Relaxed structures from a DFT study of SiMe3Cl adsorbed on bare MgO(100)

They can include metastable forms and reference structures, such as a clean host or a free molecule. Learned potentials proposed many of the starting structures, and made any amorphous part.

A slab (C3ClH9Mg48O48Si), relaxed in r2SCAN+rVV10 with the first 32 atoms held:
110
Lattice="11.8655 0 0 0 11.8655 0 0 0 25" pbc="T T F"
O 1.464 1.476 5
O 4.431 1.476 5
O 7.397 1.476 5
O 10.364 1.476 5
Mg 2.948 2.96 5.04
Mg 5.915 2.96 5.04
Mg 8.881 2.96 5.04
Mg 11.847 2.96 5.04
O 1.464 4.442 5
O 4.431 4.442 5
O 7.397 4.442 5
O 10.364 4.442 5
Mg 2.948 5.926 5.04
Mg 5.915 5.926 5.04
Mg 8.881 5.926 5.04
Mg 11.847 5.926 5.04
O 1.464 7.408 5
O 4.431 7.408 5
O 7.397 7.408 5
O 10.364 7.408 5
Mg 2.948 8.892 5.04
Mg 5.915 8.892 5.04
Mg 8.881 8.892 5.04
Mg 11.847 8.892 5.04
O 1.464 10.375 5
O 4.431 10.375 5
O 7.397 10.375 5
O 10.364 10.375 5
Mg 2.948 11.859 5.04
Mg 5.915 11.859 5.04
Mg 8.881 11.859 5.04
Mg 11.847 11.859 5.04
Mg 1.462 1.48 7.123
Mg 4.43 1.476 7.119
Mg 7.397 1.477 7.118
Mg 10.368 1.481 7.125
O 2.95 2.959 7.119
O 5.915 2.959 7.121
O 8.879 2.958 7.121
O 11.845 2.959 7.129
Mg 1.461 4.439 7.126
Mg 4.429 4.442 7.12
Mg 7.397 4.443 7.119
Mg 10.368 4.44 7.125
O 2.949 5.927 7.12
O 5.914 5.926 7.12
O 8.879 5.928 7.118
O 11.847 5.928 7.121
Mg 1.464 7.407 7.121
Mg 4.43 7.408 7.12
Mg 7.397 7.409 7.119
Mg 10.365 7.408 7.12
O 2.948 8.892 7.12
O 5.915 8.892 7.121
O 8.881 8.893 7.121
O 11.847 8.893 7.121
Mg 1.466 10.375 7.118
Mg 4.43 10.375 7.119
Mg 7.397 10.374 7.118
Mg 10.365 10.375 7.118
O 2.95 11.856 7.118
O 5.915 11.858 7.121
O 8.88 11.858 7.118
O 11.846 11.856 7.119
O 1.472 1.468 9.226
O 4.434 1.476 9.242
O 7.397 1.474 9.246
O 10.356 1.468 9.247
Mg 2.945 2.958 9.2
Mg 5.912 2.961 9.198
Mg 8.883 2.967 9.197
O 1.47 4.447 9.235
O 4.432 4.442 9.242
O 7.395 4.444 9.241
O 10.355 4.45 9.236
Mg 2.946 5.924 9.2
Mg 5.913 5.925 9.199
Mg 8.881 5.928 9.194
Mg 11.847 5.922 9.204
O 1.464 7.41 9.242
O 4.431 7.409 9.242
O 7.397 7.41 9.242
O 10.363 7.412 9.243
Mg 2.947 8.891 9.2
Mg 5.913 8.891 9.199
Mg 8.881 8.891 9.2
Mg 11.848 8.891 9.2
O 1.465 10.373 9.242
O 4.432 10.375 9.242
O 7.398 10.375 9.243
O 10.364 10.377 9.246
Mg 2.948 11.86 9.197
Mg 5.912 11.858 9.197
Mg 8.879 11.855 9.184
Mg 11.855 11.861 9.192
Mg 11.848 2.958 9.259
H 8.425 2.053 11.497
H 10.505 11.805 11.678
H 8.939 3.704 11.923
Cl 0.142 3.002 12.07
C 8.812 2.686 12.302
C 10.607 0.2 12.735
Si 10.403 2.026 13.009
H 8.039 2.721 13.075
H 11.581 11.716 13.081
H 9.837 11.515 13.284
C 10.568 2.463 14.809
H 10.478 3.54 14.961
H 11.534 2.145 15.206
H 9.784 1.972 15.392

A slab (C3ClH9Mg48O48Si), relaxed in r2SCAN+rVV10 with the first 32 atoms held:
110
Lattice="11.8655 0 0 0 11.8655 0 0 0 25" pbc="T T F"
O 1.464 1.476 5
O 4.431 1.476 5
O 7.397 1.476 5
O 10.364 1.476 5
Mg 2.948 2.96 5.04
Mg 5.915 2.96 5.04
Mg 8.881 2.96 5.04
Mg 11.847 2.96 5.04
O 1.464 4.442 5
O 4.431 4.442 5
O 7.397 4.442 5
O 10.364 4.442 5
Mg 2.948 5.926 5.04
Mg 5.915 5.926 5.04
Mg 8.881 5.926 5.04
Mg 11.847 5.926 5.04
O 1.464 7.408 5
O 4.431 7.408 5
O 7.397 7.408 5
O 10.364 7.408 5
Mg 2.948 8.892 5.04
Mg 5.915 8.892 5.04
Mg 8.881 8.892 5.04
Mg 11.847 8.892 5.04
O 1.464 10.375 5
O 4.431 10.375 5
O 7.397 10.375 5
O 10.364 10.375 5
Mg 2.948 11.859 5.04
Mg 5.915 11.859 5.04
Mg 8.881 11.859 5.04
Mg 11.847 11.859 5.04
Mg 1.462 1.471 7.123
Mg 4.43 1.475 7.119
Mg 7.397 1.475 7.12
Mg 10.367 1.471 7.123
O 2.949 2.961 7.119
O 5.914 2.959 7.121
O 8.88 2.96 7.12
O 11.846 2.962 7.117
Mg 1.466 4.443 7.117
Mg 4.431 4.443 7.119
Mg 7.396 4.443 7.119
Mg 10.363 4.444 7.117
O 2.948 5.925 7.121
O 5.914 5.926 7.121
O 8.88 5.925 7.121
O 11.847 5.924 7.121
Mg 1.465 7.41 7.12
Mg 4.431 7.41 7.12
Mg 7.398 7.41 7.12
Mg 10.364 7.411 7.12
O 2.95 8.89 7.118
O 5.915 8.892 7.121
O 8.88 8.891 7.12
O 11.846 8.889 7.119
Mg 1.462 10.378 7.124
Mg 4.43 10.375 7.12
Mg 7.398 10.375 7.12
Mg 10.368 10.378 7.125
O 2.95 11.859 7.12
O 5.915 11.859 7.121
O 8.879 11.86 7.121
O 11.846 11.86 7.128
O 1.468 1.486 9.233
O 4.432 1.476 9.244
O 7.398 1.477 9.243
O 10.36 1.484 9.244
Mg 2.95 2.957 9.195
Mg 5.913 2.959 9.2
Mg 8.874 2.963 9.193
Mg 11.846 2.96 9.178
O 1.463 4.441 9.245
O 4.431 4.442 9.243
O 7.397 4.444 9.242
O 10.364 4.442 9.243
Mg 2.948 5.926 9.2
Mg 5.914 5.927 9.2
Mg 8.88 5.927 9.199
Mg 11.847 5.927 9.199
O 1.464 7.406 9.242
O 4.431 7.408 9.242
O 7.397 7.409 9.242
O 10.364 7.407 9.242
Mg 2.947 8.893 9.199
Mg 5.914 8.893 9.2
Mg 8.882 8.893 9.2
Mg 11.847 8.894 9.2
O 1.471 10.367 9.228
O 4.433 10.375 9.242
O 7.396 10.375 9.242
O 10.359 10.371 9.235
Mg 2.944 11.857 9.203
Mg 5.914 11.858 9.2
Mg 8.882 11.855 9.2
Mg 11.852 11.855 9.256
H 10.121 2.157 11.549
H 1.299 3.043 11.644
Cl 0.276 11.629 12.14
C 10.186 2.206 12.641
C 1.364 2.724 12.687
H 2.336 2.248 12.831
H 10.033 3.239 12.961
H 9.381 1.594 13.053
Si 11.85 1.574 13.164
H 1.332 3.623 13.31
C 0.059 1.157 14.974
H 11.163 0.422 15.239
H 1.033 0.749 15.246
H 11.753 2.053 15.576

A slab (C3ClH9Mg48O48Si), relaxed in r2SCAN+rVV10 with the first 32 atoms held:
110
Lattice="11.8655 0 0 0 11.8655 0 0 0 25" pbc="T T F"
O 1.464 1.476 5
O 4.431 1.476 5
O 7.397 1.476 5
O 10.364 1.476 5
Mg 2.948 2.96 5.04
Mg 5.915 2.96 5.04
Mg 8.881 2.96 5.04
Mg 11.847 2.96 5.04
O 1.464 4.442 5
O 4.431 4.442 5
O 7.397 4.442 5
O 10.364 4.442 5
Mg 2.948 5.926 5.04
Mg 5.915 5.926 5.04
Mg 8.881 5.926 5.04
Mg 11.847 5.926 5.04
O 1.464 7.408 5
O 4.431 7.408 5
O 7.397 7.408 5
O 10.364 7.408 5
Mg 2.948 8.892 5.04
Mg 5.915 8.892 5.04
Mg 8.881 8.892 5.04
Mg 11.847 8.892 5.04
O 1.464 10.375 5
O 4.431 10.375 5
O 7.397 10.375 5
O 10.364 10.375 5
Mg 2.948 11.859 5.04
Mg 5.915 11.859 5.04
Mg 8.881 11.859 5.04
Mg 11.847 11.859 5.04
Mg 1.462 1.472 7.125
Mg 4.429 1.476 7.119
Mg 7.396 1.477 7.117
Mg 10.37 1.473 7.123
O 2.949 2.961 7.12
O 5.915 2.96 7.121
O 8.88 2.96 7.12
O 11.846 2.961 7.121
Mg 1.465 4.442 7.12
Mg 4.43 4.442 7.12
Mg 7.397 4.444 7.119
Mg 10.365 4.442 7.12
O 2.948 5.925 7.121
O 5.914 5.926 7.121
O 8.881 5.926 7.121
O 11.847 5.925 7.121
Mg 1.464 7.41 7.121
Mg 4.43 7.409 7.12
Mg 7.397 7.409 7.12
Mg 10.365 7.41 7.12
O 2.95 8.89 7.119
O 5.915 8.892 7.121
O 8.879 8.891 7.119
O 11.846 8.89 7.12
Mg 1.462 10.378 7.124
Mg 4.43 10.375 7.12
Mg 7.397 10.374 7.117
Mg 10.369 10.377 7.123
O 2.951 11.859 7.119
O 5.915 11.858 7.121
O 8.878 11.86 7.117
O 11.846 11.859 7.128
O 1.469 1.481 9.234
O 4.433 1.476 9.242
O 7.398 1.476 9.243
O 10.357 1.479 9.243
Mg 2.947 2.958 9.2
Mg 5.912 2.959 9.199
Mg 8.876 2.966 9.193
Mg 11.851 2.958 9.199
O 1.464 4.444 9.242
O 4.431 4.443 9.242
O 7.396 4.443 9.242
O 10.363 4.442 9.244
Mg 2.947 5.926 9.2
Mg 5.913 5.926 9.2
Mg 8.881 5.926 9.201
Mg 11.848 5.926 9.2
O 1.465 7.407 9.242
O 4.432 7.409 9.242
O 7.397 7.409 9.243
O 10.364 7.408 9.244
Mg 2.947 8.893 9.199
Mg 5.913 8.892 9.2
Mg 8.883 8.89 9.195
Mg 11.849 8.896 9.204
O 1.473 10.369 9.228
O 4.434 10.375 9.242
O 7.399 10.377 9.245
O 10.354 10.372 9.233
Mg 2.946 11.858 9.2
Mg 5.913 11.859 9.199
Mg 8.88 11.859 9.178
Mg 11.851 11.854 9.256
H 9.739 1.787 11.524
H 8.808 10.619 11.661
Cl 0.216 11.572 12.145
C 9.705 1.751 12.618
C 9.091 10.593 12.716
H 8.683 1.949 12.95
H 9.522 9.61 12.919
H 10.353 2.543 13
Si 10.285 0.077 13.168
H 8.175 10.69 13.306
C 10.702 0.022 14.979
H 11.457 0.768 15.231
H 11.085 10.907 15.266
H 9.811 0.225 15.578

A slab (C3ClH9Mg48O48Si), relaxed in r2SCAN+rVV10 with the first 32 atoms held:
110
Lattice="11.8655 0 0 0 11.8655 0 0 0 25" pbc="T T F"
O 1.464 1.476 5
O 4.431 1.476 5
O 7.397 1.476 5
O 10.364 1.476 5
Mg 2.948 2.96 5.04
Mg 5.915 2.96 5.04
Mg 8.881 2.96 5.04
Mg 11.847 2.96 5.04
O 1.464 4.442 5
O 4.431 4.442 5
O 7.397 4.442 5
O 10.364 4.442 5
Mg 2.948 5.926 5.04
Mg 5.915 5.926 5.04
Mg 8.881 5.926 5.04
Mg 11.847 5.926 5.04
O 1.464 7.408 5
O 4.431 7.408 5
O 7.397 7.408 5
O 10.364 7.408 5
Mg 2.948 8.892 5.04
Mg 5.915 8.892 5.04
Mg 8.881 8.892 5.04
Mg 11.847 8.892 5.04
O 1.464 10.375 5
O 4.431 10.375 5
O 7.397 10.375 5
O 10.364 10.375 5
Mg 2.948 11.859 5.04
Mg 5.915 11.859 5.04
Mg 8.881 11.859 5.04
Mg 11.847 11.859 5.04
Mg 7.41 7.422 7.029
O 11.862 0.008 7.098
Mg 1.463 1.475 7.112
Mg 4.429 1.47 7.117
Mg 7.404 1.465 7.117
Mg 10.367 1.47 7.12
O 2.945 2.957 7.111
O 5.914 2.962 7.116
O 8.881 2.967 7.118
O 11.847 2.964 7.116
Mg 1.458 4.44 7.117
Mg 4.418 4.429 7.113
Mg 7.4 4.439 7.136
Mg 10.37 4.439 7.122
O 2.95 5.925 7.116
O 11.839 5.925 7.12
Mg 1.454 7.415 7.116
Mg 4.428 7.411 7.135
O 2.956 8.892 7.117
O 8.852 8.863 7.146
O 11.853 8.887 7.112
Mg 1.458 10.379 7.119
Mg 4.428 10.382 7.121
Mg 10.363 10.375 7.113
O 2.952 11.859 7.115
O 5.913 11.851 7.119
O 8.876 11.864 7.113
O 5.938 5.949 7.159
O 8.849 5.948 7.163
Mg 10.351 7.433 7.155
O 5.936 8.86 7.163
Mg 7.421 10.363 7.154
O 10.421 10.43 9.114
Mg 5.922 -0.001 9.203
O 1.468 1.48 9.23
O 4.433 1.472 9.233
O 7.399 1.474 9.234
O 10.367 1.489 9.23
Mg 2.939 2.95 9.195
Mg 5.912 2.93 9.189
Mg 8.885 2.939 9.198
Mg 11.849 2.955 9.202
O 1.461 4.445 9.233
O 4.404 4.416 9.212
O 7.397 4.443 9.237
O 10.374 4.431 9.239
Mg 5.824 5.835 9.231
Mg 2.919 5.923 9.189
Mg 8.952 5.866 9.249
Mg 11.853 5.934 9.204
O 1.462 7.411 9.233
O 4.431 7.408 9.237
O 10.348 7.4 9.232
Mg 2.927 8.897 9.198
Mg 11.847 8.916 9.228
Mg 5.854 8.964 9.249
O 1.478 10.379 9.229
O 4.418 10.386 9.238
O 7.385 10.36 9.227
Mg 2.943 11.861 9.202
Mg 8.904 11.857 9.233
Mg 11.853 11.864 9.193
Mg 9.018 9.032 9.503
O 7.321 7.331 9.791
Si 7.121 7.139 11.462
H 6.082 4.802 11.568
H 4.804 6.048 11.562
H 9.591 6.868 11.777
Cl 9.463 9.534 11.838
H 6.795 9.606 11.752
C 5.827 5.82 11.869
H 8.697 5.322 11.994
H 5.266 8.681 11.967
C 6.348 8.694 12.148
C 8.685 6.405 12.168
H 5.818 5.817 12.966
H 6.49 8.733 13.231
H 8.709 6.553 13.251

A slab (C3ClH9Mg48O48Si), relaxed in r2SCAN+rVV10 with the first 32 atoms held:
110
Lattice="11.8655 0 0 0 11.8655 0 0 0 25" pbc="T T F"
O 1.464 1.476 5
O 4.431 1.476 5
O 7.397 1.476 5
O 10.364 1.476 5
Mg 2.948 2.96 5.04
Mg 5.915 2.96 5.04
Mg 8.881 2.96 5.04
Mg 11.847 2.96 5.04
O 1.464 4.442 5
O 4.431 4.442 5
O 7.397 4.442 5
O 10.364 4.442 5
Mg 2.948 5.926 5.04
Mg 5.915 5.926 5.04
Mg 8.881 5.926 5.04
Mg 11.847 5.926 5.04
O 1.464 7.408 5
O 4.431 7.408 5
O 7.397 7.408 5
O 10.364 7.408 5
Mg 2.948 8.892 5.04
Mg 5.915 8.892 5.04
Mg 8.881 8.892 5.04
Mg 11.847 8.892 5.04
O 1.464 10.375 5
O 4.431 10.375 5
O 7.397 10.375 5
O 10.364 10.375 5
Mg 2.948 11.859 5.04
Mg 5.915 11.859 5.04
Mg 8.881 11.859 5.04
Mg 11.847 11.859 5.04
Mg 1.466 1.485 7.013
Mg 4.434 1.478 7.133
Mg 7.4 1.479 7.113
Mg 10.361 1.485 7.131
O 2.932 2.925 7.149
O 5.909 2.956 7.119
O 8.879 2.952 7.112
Mg 1.446 4.466 7.146
Mg 4.437 4.457 7.118
Mg 7.404 4.451 7.12
Mg 10.368 4.474 7.131
O 2.954 5.92 7.118
O 5.915 5.927 7.113
O 8.871 5.928 7.113
O 11.846 5.92 7.104
Mg 1.444 7.388 7.135
Mg 4.429 7.405 7.121
Mg 7.404 7.406 7.119
Mg 10.377 7.388 7.139
O 2.952 8.905 7.117
O 5.915 8.893 7.116
O 8.876 8.897 7.114
O 11.845 8.907 7.119
Mg 1.462 10.363 7.133
Mg 4.44 10.361 7.117
Mg 7.4 10.367 7.119
Mg 10.354 10.357 7.118
O 5.908 11.859 7.121
O 8.886 11.858 7.119
O 0.011 0.021 7.154
O 2.922 0.02 7.16
O 0.009 2.923 7.152
O 4.414 1.472 9.248
O 7.398 1.475 9.235
O 10.388 1.471 9.233
Mg 3.025 3.05 9.227
Mg 5.936 2.97 9.196
Mg 8.869 2.973 9.197
Mg 11.767 3.067 9.235
O 1.489 4.391 9.191
O 7.39 4.441 9.231
O 10.317 4.433 9.189
O 4.456 4.458 9.228
Mg 2.926 5.942 9.219
Mg 5.921 5.933 9.201
Mg 8.894 5.931 9.223
O 1.482 7.431 9.206
O 4.434 7.409 9.232
O 7.392 7.41 9.234
O 10.345 7.429 9.211
Mg 2.947 8.865 9.2
Mg 5.921 8.879 9.202
Mg 8.879 8.878 9.206
Mg 11.84 8.853 9.214
O 1.459 10.403 9.238
O 4.447 10.361 9.238
O 7.397 10.378 9.235
O 10.349 10.371 9.24
Mg 3.019 11.777 9.23
Mg 11.772 11.789 9.212
Mg 5.934 11.854 9.197
Mg 8.868 11.855 9.198
Mg 11.839 5.942 9.505
O 1.477 1.467 9.763
Si 1.634 1.536 11.446
H 3.68 3.039 11.553
H 3.489 11.7 11.662
H 2.143 3.95 11.767
H 1.899 10.931 11.817
H 11.109 0.935 11.934
Cl 0.033 5.693 11.877
H 11.375 2.69 12.005
C 2.663 3.006 11.96
C 2.469 11.835 12.043
C 11.819 1.712 12.225
H 2.788 2.935 13.045
H 2.571 0.036 13.13
H 0.068 1.67 13.312
